Relaxed structures: amorphous Al65Ti19La16 oxide

A learned potential made each cell by melting and quenching, and DFT then relaxed it at 0 K.

A cell of the glass, with its volume free (Al24La6O59Ti7), relaxed in r2SCAN+rVV10:
96
Lattice="10.6441 0 0 0 10.6441 0 0 0 10.6441" pbc="T T T"
O 4.065 8.89 0.108
Al 5.363 10.135 0.091
O 3.483 2.451 0.65
O 9.529 3.147 0.605
Ti 1.516 5.644 0.617
O 7.91 5.915 0.815
Al 2.382 8.601 0.777
O 9.37 8.769 1.001
Al 6.298 4.873 1.127
O 5.336 6.465 1.136
O 10.36 5.763 1.191
O 8.004 1.275 1.571
Ti 9.088 7.078 1.57
Al 9.017 4.467 1.694
O 0.372 1.152 1.786
O 5.565 10.442 1.821
O 2.162 4.555 1.881
O 1.897 7.369 2.029
Al 3.481 3.427 2.073
O 2.778 9.812 2.091
Al 9.525 1.993 2.151
O 7.372 4.085 2.32
O 4.939 4.359 2.414
Al 6.855 0.647 2.702
Al 4.329 9.775 2.862
O 9.782 3.602 3.094
Ti 4.819 6.423 3.084
O 8.923 6.679 3.339
La 1.573 0.495 3.533
O 3.045 2.498 3.518
O 4.939 8.267 3.512
O 7.654 9.962 3.568
O 6.026 1.908 3.663
Al 6.239 3.901 3.771
Al 2.033 7.277 3.778
O 9.527 1.37 3.939
O 6.198 5.945 4.023
O 3.323 6.07 4.037
O 4.04 0.112 4.321
O 10.58 9.423 4.32
Al 9.13 10.374 4.427
Al 4.439 1.918 4.6
O 0.845 6.298 4.582
Al 9.151 2.982 4.714
Al 9.797 6.029 4.768
O 7.619 3.91 4.927
O 2.405 8.652 4.894
La 7.132 8.047 5.02
O 4.915 3.652 5.057
La 2.082 4.236 5.055
O 9.992 4.397 5.584
Al 0.961 9.34 5.764
Ti 4.19 9.279 5.816
O 1.302 0.407 5.989
O 9.068 7.027 6.002
O 8.526 9.973 6.032
O 5.897 10.085 6.011
O 8.5 1.999 6.202
O 3.585 2.056 6.24
O 4.656 7.563 6.326
Ti 7.291 0.546 6.68
Ti 7.446 3.613 6.777
Al 4.715 3.588 6.897
O 3.187 4.834 7.02
Al 2.561 0.889 7.114
O 6.061 4.924 7.108
O 6.235 2.317 7.206
O 1.036 3.477 7.242
O 0.686 8.419 7.177
O 3.354 9.905 7.236
Al 10.257 4.424 7.406
Al 5.636 6.586 7.491
Al 9.881 7.478 7.495
O 6.991 7.687 7.537
O 0.056 6.011 7.983
La 2.436 6.946 8.012
O 8.716 3.87 8.096
Al 2.453 3.592 8.305
O 7.462 10.623 8.373
O 2.239 1.7 8.611
O 4.196 3.327 8.617
Al 7.477 8.876 8.692
O 9.206 8.449 8.855
O 4.713 6.71 8.952
O 9.794 0.613 9.84
O 1.755 4.449 9.788
La 7.848 2.055 9.898
O 5.543 1.027 9.996
Al 4.747 2.594 10.086
O 6.449 8.785 10.136
Ti 10.143 9.564 10.163
O 2.199 7.081 10.287
Al 5.144 7.525 10.4
O 1.242 9.564 10.419
La 1.087 2.024 10.505
O 6.104 3.661 10.521

A cell of the glass, with its volume free (Al24La6O59Ti7), relaxed in r2SCAN+rVV10:
96
Lattice="10.5575 0 0 0 10.5575 0 0 0 10.5575" pbc="T T T"
O 2.319 3.504 0.242
Al 9.097 0.513 0.324
O 1.039 8.649 0.288
Al 1.004 10.398 0.332
O 4.938 2.382 0.44
O 8.905 2.355 0.363
O 4.822 7.068 0.356
O 8.966 9.214 0.379
O 7.252 0.525 0.506
O 10.228 4.386 0.699
O 2.608 0.353 0.791
La 4.548 4.718 0.82
O 2.372 5.959 1.167
Al 1.334 4.584 1.275
La 3.02 8.11 1.423
O 10.486 0.397 1.634
O 7.536 6.804 1.639
Al 8.96 3.553 1.872
O 7.201 4.131 1.937
La 7.206 9.078 1.98
La 6.38 1.997 2.481
O 4.432 0.396 2.891
O 4.23 3.515 2.872
O 1.198 3.88 2.904
O 9.248 4.924 3.039
Al 7.621 5.637 2.967
O 5.368 8.031 3.031
La 2.461 1.786 3.056
O 8.829 2.291 3.139
Al 10.536 10.139 3.206
O 1.415 9.088 3.293
O 9.096 9.202 3.534
O 3.074 7 3.633
O 6.71 0.018 4.019
Al 0.12 4.775 3.984
O 6.073 5.514 3.974
O 0.406 0.92 4.267
Al 4.935 4.145 4.337
O 0.652 6.35 4.425
Ti 4.736 7.176 4.398
Ti 4.794 0.04 4.637
O 8.167 6.695 4.554
Ti 1.691 7.758 4.561
Al 9.694 2.095 4.651
O 5.999 2.824 4.793
Al 8.953 8.219 4.985
O 3.436 1.196 5.127
O 4.125 8.945 5.231
O 10.3 3.7 5.355
O 3.961 5.133 5.399
Al 7.416 0.159 5.649
O 10.545 8.431 5.751
O 8.768 1.25 5.9
Ti 7.028 5.943 5.916
O 5.714 7.013 6.026
O 7.881 9.079 6.123
O 5.861 0.694 6.305
O 2.282 7.568 6.446
Al 5.93 2.49 6.578
O 1.282 2.125 6.65
Al 2.953 1.585 6.858
O 4.247 2.919 6.945
O 6.61 4.308 6.873
Al 0.647 3.82 6.966
Al 3.834 4.669 7.075
Al 0.633 7.372 7.067
Ti 3.549 8.861 7.24
O 2.586 10.364 7.233
La 10.473 0.136 7.321
O 0.046 5.701 7.272
O 7.981 6.805 7.325
O 2.227 4.395 7.73
O 5.371 8.656 7.696
Al 7.203 8.625 7.834
Al 9.189 5.942 8.269
O 10.491 8.316 8.349
O 6.574 2.282 8.442
O 4.552 5.617 8.389
O 7.779 10.24 8.395
Al 6.921 4.008 8.625
O 0.32 3.175 8.694
O 8.661 4.299 8.652
O 2.928 1.818 8.779
O 3.262 8.096 8.896
Al 2.02 3.272 9.107
Ti 4.919 7.271 9.106
Al 6.67 0.679 9.327
O 6.829 7.774 9.445
O 5.034 0.031 9.572
O 10.492 0.465 9.636
Al 9.664 3.485 9.855
O 9.215 6.615 9.901
O 6.599 5.059 9.98
Al 10.079 8.189 10.07
Ti 3.882 1.18 10.229
Al 7.497 6.5 10.484

A cell of the glass, with its volume free (Al24La6O59Ti7), relaxed in r2SCAN+rVV10:
96
Lattice="10.4844 0 0 0 10.4844 0 0 0 10.4844" pbc="T T T"
Al 6.293 3.896 0.125
Al 6.924 0.651 0.185
Ti 2.325 5.864 0.307
O 8.753 0.783 0.362
O 7.947 4.671 0.377
O 0.699 6.539 0.432
O 3.438 7.445 0.368
O 5.08 0.609 0.511
O 0.248 9.136 0.572
O 0.099 3.628 0.92
O 0.793 1.162 1.241
Ti 5.48 7.79 1.158
Al 1.708 2.82 1.292
O 5.189 4.066 1.346
O 6.853 9.012 1.314
O 2.442 4.6 1.668
Al 9.594 1.016 1.877
Ti 9.097 4.263 1.928
O 6.798 1.147 2.15
O 4.498 9.072 2.184
La 2.031 9.008 2.374
O 3.011 2.363 2.511
O 8.934 2.506 2.537
Al 3.982 3.893 2.511
La 8.892 7.947 2.549
O 5.807 6.795 2.64
O 9.761 5.598 2.811
Ti 5.95 10.103 2.858
O 9.589 10.312 3.136
O 7.486 4.315 3.182
Al 7.09 2.539 3.256
O 0.424 7.863 3.515
O 3.002 7.333 3.683
O 5.32 2.901 3.802
Al 3.665 1.437 3.874
O 2.401 0.145 3.98
O 3.667 4.927 3.982
O 7.242 9.428 3.997
O 5.019 0.358 4.236
La 1.252 5.775 4.171
Ti 4.649 6.825 4.166
Al 8.538 0.039 4.508
Al 7.384 5.343 4.607
O 7.872 1.668 4.696
O 8.066 6.95 4.74
Al 4.637 3.917 5.11
O 3.209 2.586 5.177
O 5.715 5.399 5.24
O 4.981 7.891 5.557
Al 1.918 10.4 5.606
O 0.15 4.261 5.7
O 8.056 4.331 5.885
O 0.575 0.996 5.99
O 8.989 9.702 6.02
Al 8.527 7.919 6.148
Al 7.9 2.603 6.17
Al 0.361 2.686 6.397
O 1.152 9.107 6.486
O 3.275 0.401 6.624
O 9.932 6.878 6.6
O 2.065 6.096 6.664
La 5.559 9.918 6.833
O 4.617 3.637 6.897
O 6.61 1.908 7.044
Ti 3.321 2.219 6.97
Al 9.339 5.153 6.983
Al 1.068 7.482 7.096
O 9.296 2.4 7.178
Al 10.318 10.222 7.274
O 7.256 8.1 7.397
O 1.78 3.065 7.462
La 5.378 6.324 7.664
Al 1.654 4.828 7.867
O 7.961 5.578 8.111
Al 5.793 2.829 8.265
O 10.452 4.739 8.34
O 4.33 8.441 8.263
O 4.478 1.616 8.449
O 9.69 8.951 8.439
O 0.302 0.772 8.722
O 1.483 7.773 8.802
Al 7.986 8.759 8.928
O 5.731 4.409 9.042
O 2.729 5.169 9.199
O 6.94 10.1 9.178
Al 3.035 8.426 9.384
La 9.396 2.698 9.468
Al 7.747 6.07 9.75
O 6.829 2.349 9.862
Al 10.471 7.86 9.866
Ti 3.718 1.055 10.029
O 2.543 10.04 10.021
O 6.184 6.868 10.081
O 8.708 7.492 10.13
Al 0.798 0.114 10.256
O 2.602 2.39 10.322

A cell of the glass, with its volume free (Al24La6O59Ti7), relaxed in r2SCAN+rVV10:
96
Lattice="10.4964 0 0 0 10.4964 0 0 0 10.4964" pbc="T T T"
O 9.604 0.491 0.063
La 4.273 4.179 0.2
O 10.131 6.107 0.221
Ti 2.53 0.87 0.35
O 0.045 3.46 0.434
O 6.697 0.819 0.656
Ti 3.377 8.275 0.947
O 7.369 6.678 1.089
Al 5.107 0.254 1.207
O 3.996 6.399 1.384
O 3.98 1.57 1.489
Al 8.916 5.949 1.466
O 5.054 8.908 1.476
O 2.347 9.745 1.469
Al 10.264 0.549 1.651
O 1.242 1.512 1.739
Al 0.951 3.256 1.917
O 8.436 4.307 1.874
Al 7.484 0.45 2.176
O 2.522 4.084 2.152
O 7.767 9.23 2.193
O 5.49 3.73 2.309
O 2.421 7.74 2.614
O 8.936 1.325 2.652
O 0.066 9.605 2.664
O 9.505 6.912 2.842
La 5.919 7.1 2.897
Ti 7.131 3.919 3.001
Ti 2.83 5.905 2.956
Al 9.143 8.622 2.989
O 5.994 0.592 3.13
Al 1.736 9.254 3.313
O 0.167 3.258 3.501
La 3.743 2.339 3.658
O 1.158 5.762 3.756
O 6.9 5.297 4.204
O 4.071 6.025 4.205
O 2.633 10.451 4.223
Al 9.357 2.238 4.257
Al 10.415 6.935 4.439
O 7.697 2.909 4.486
O 5.46 8.614 4.566
O 9.036 8.43 4.735
Al 5.91 10.274 4.694
Al 0.822 4.338 4.827
O 1.09 8.22 4.958
O 2.488 3.889 5.217
O 9.746 0.856 5.293
O 4.683 0.728 5.544
O 5.122 3.233 5.524
Al 6.648 4.191 5.63
O 10.14 5.691 5.647
Al 9.021 9.832 5.804
O 10.149 3.245 5.871
O 7.245 10.179 5.926
Al 2.985 0.123 5.966
Al 3.749 4.479 6.375
La 4.74 7.501 6.44
O 1.741 1.211 6.523
O 5.565 5.3 6.676
Al 1.052 8.477 6.733
Al 0.095 1.748 6.771
Al 9.469 4.597 6.817
Al 4.883 2.03 6.932
O 7.784 4.273 6.988
O 2.742 9.091 6.952
O 3.075 6.013 7.089
O 10.08 9.384 7.176
Al 6.563 10.428 7.576
O 3.812 0.794 7.742
O 3.742 3.236 7.666
O 6.368 1.657 7.758
O 9.486 1.247 8.031
O 0.904 7.272 8.047
O 5.317 9.22 7.986
O 0.956 2.869 8.081
Al 2.458 1.913 8.196
O 10.069 4.908 8.418
Ti 6.598 5.36 8.377
Al 2.462 6.622 8.619
O 8.004 6.617 8.577
Al 3.543 9.734 8.649
O 7.754 10.056 8.757
Al 9.563 10.134 8.916
O 5.377 6.478 9.027
Ti 9.818 6.852 9.136
O 1.914 0.226 9.207
Ti 0.89 4.038 9.469
O 3.11 8.052 9.522
La 7.978 2.151 9.551
O 6.436 4.013 9.568
O 2.268 5.271 9.696
O 9.519 8.509 9.714
O 2.561 2.6 9.989
La 6.863 8.292 10.012
O 4.159 10.357 10.226

A cell of the glass, with its volume free (Al26La6O62Ti7), relaxed in r2SCAN+rVV10:
101
Lattice="10.4554 0 0 0 10.4554 0 0 0 10.4554" pbc="T T T"
O 0.402 3.324 0.094
Al 4.676 6.636 0.09
O 4.931 2.197 0.27
Ti 2.034 4.287 0.462
Al 1.601 7.629 0.564
O 3.399 7.805 0.605
O 5.442 9.866 0.694
Al 9.912 4.923 0.828
O 8.606 6.283 0.83
O 10.444 8.464 0.998
Ti 1.299 1.531 1.076
O 2.359 0.123 1.374
O 7.734 8.801 1.558
Al 4.355 2.678 1.802
O 2.607 2.977 1.843
O 8.875 3.688 1.76
O 5.12 6.518 1.803
O 8.128 1.121 1.894
Al 9.08 7.733 1.915
O 0.906 4.837 2.051
La 6.959 5.19 2.434
Al 5.093 10.179 2.402
O 1.913 7.318 2.473
Al 3.781 7.443 2.516
O 0.406 1.455 2.709
O 5.024 3.91 2.83
Al 7.948 10.056 2.893
O 4.803 1.409 2.993
O 9.618 6.461 3.085
O 3.859 9.127 3.143
Ti 8.757 2.358 3.249
Al 0.916 6.118 3.368
La 1.318 9.592 3.415
O 9.338 8.971 3.486
O 6.328 9.83 3.609
O 7.231 3.144 3.843
O 7.228 7.108 3.955
Al 5.512 2.714 4.148
La 1.681 2.838 4.147
O 4.187 6.709 4.187
O 8.422 0.774 4.27
O 2.002 5.169 4.493
O 9.899 3.009 4.782
Ti 8.989 7.293 4.826
O 2.782 0.649 4.859
Al 5.796 6.921 4.904
O 0.572 7.14 4.994
O 3.989 3.361 5.073
Al 3.834 5.186 5.08
La 4.842 9.895 5.446
O 5.775 5.237 5.517
Al 9.05 10.284 5.549
O 0.323 0.071 5.574
O 8.617 5.822 5.733
O 5.754 1.844 5.823
Al 1.38 5.968 6.139
O 8.535 8.673 6.105
O 5.572 7.874 6.333
Ti 1.879 0.352 6.484
Al 9.627 3.468 6.468
Al 7.239 5.103 6.506
O 7.859 3.481 6.674
O 3.093 5.519 6.659
O 2.132 2.476 6.777
Ti 4.021 2.487 6.808
O 0.279 4.738 6.847
O 2.368 9.069 6.788
O 8.16 0.528 6.964
Al 7.111 1.926 7.009
O 4.009 0.783 7.407
O 1.096 6.798 7.749
Al 8.212 9.467 7.945
O 9.942 2.481 7.97
O 7.063 6.043 7.976
Al 1.149 8.493 7.954
O 4.543 3.716 8.129
Al 5.892 7.421 8.061
O 1.423 0.57 8.248
O 9.926 8.974 8.268
Al 3.466 5.211 8.389
O 6.513 9.057 8.437
Ti 1.213 2.399 8.565
Al 0.388 5.414 8.605
O 6.654 2.104 8.669
O 4.377 6.727 8.709
O 1.883 4.352 8.809
O 9.273 4.993 9.35
Al 5.604 3.235 9.532
O 1.552 8.843 9.637
Al 7.662 5.804 9.714
La 3.561 10.369 9.739
O 8.339 9.945 9.779
O 2.439 2.096 9.964
Al 10.165 9.537 9.997
O 6.431 7.235 10.068
La 8.529 2.117 10.25
O 6.661 4.428 10.288
O 0.042 0.764 10.426
O 3.693 5.011 10.374
O 0.953 6.021 10.393
Al 6.88 9.022 10.448

A cell of the glass, with its volume free (Al24La6O61Ti8), relaxed in r2SCAN+rVV10:
99
Lattice="10.4923 0 0 0 10.4923 0 0 0 10.4923" pbc="T T T"
O 0.146 0.548 0.101
O 9.673 8.358 0.148
O 7.58 4.776 0.197
Al 8.953 9.989 0.415
O 9.985 5.952 0.462
O 6.592 6.995 0.548
O 9.98 3.277 0.567
Al 5.794 5.183 0.606
O 5.011 0.512 0.727
O 4.89 3.272 0.706
O 1.894 7.367 0.818
O 7.253 9.565 1.017
O 4.185 5.656 1.293
Al 0.211 7.484 1.432
O 2.516 10.185 1.422
Al 10.161 1.8 1.515
La 2.539 3.708 1.464
O 4.547 8.48 1.48
Al 3.415 7.144 1.707
O 9.015 0.482 1.89
O 7.06 2.194 2.049
Ti 6.598 8.063 2.178
Ti 4.246 10.252 2.218
O 1.311 1.713 2.276
Al 5.549 3.026 2.346
Ti 7.228 0.494 2.436
O 6.233 4.753 2.39
O 8.337 7.525 2.477
La 8.608 4.82 2.593
O 0.277 8.831 2.671
Al 1.377 10.229 2.832
O 0.254 6.425 2.974
O 4.636 1.504 3.056
O 9.658 2.699 3.093
O 5.976 9.717 3.157
O 4.198 3.827 3.394
Al 4.905 5.514 3.446
O 3.137 6.507 3.404
O 5.67 7.167 3.441
O 1.457 4.09 3.636
Al 9.537 7.575 3.828
O 2.905 9.857 3.839
Al 0.836 2.425 4.043
Al 1.571 5.799 4.034
O 0.475 0.541 4.189
O 7.877 0.776 4.302
Al 3.972 2.423 4.435
Al 8.665 2.367 4.507
O 7.432 3.543 4.537
O 8.8 6.165 4.675
O 2.406 1.927 4.975
O 9.248 8.779 5.106
O 5.393 5.403 5.175
La 4.47 8.056 5.345
Al 2.55 0.188 5.436
Al 10.396 10.034 5.44
O 10.098 2.647 5.52
O 5.097 2.529 5.748
Al 6.176 3.924 5.699
O 1.555 6.361 5.662
Ti 7.683 10.218 5.828
O 6.68 8.795 5.905
O 4.133 0.014 6.154
O 1.363 9.712 6.322
La 7.636 6.54 6.56
O 9.311 0.19 6.709
O 6.892 0.998 6.982
Al 5.024 1.248 7.072
Al 10.37 2.874 7.213
O 6.964 4.325 7.179
Al 1.509 5.843 7.297
O 5.244 7.163 7.301
O 0.481 4.458 7.707
O 1.35 2.034 7.77
O 3.061 5.052 7.77
O 4.165 2.576 8.145
O 9.068 2.735 8.368
Al 4.445 6.01 8.351
O 1.118 7.147 8.432
La 10.393 9.326 8.372
Al 7.862 1.447 8.47
Ti 2.462 3.217 8.511
O 5.092 0.375 8.68
O 8.748 5.43 8.734
O 7.873 7.816 8.744
Al 7.181 4.192 8.942
O 8.351 0.013 9.315
O 6.655 2.462 9.318
O 5.598 5.106 9.289
O 2.032 9.527 9.345
O 3.873 7.284 9.451
La 5.74 8.851 9.511
Al 2.253 7.801 9.612
Ti 10.219 4.476 9.751
Ti 4.892 1.842 9.862
O 1.609 4.311 9.908
O 2.798 1.931 10.131
Ti 8.328 6.697 10.109
Al 1.904 0.409 10.427
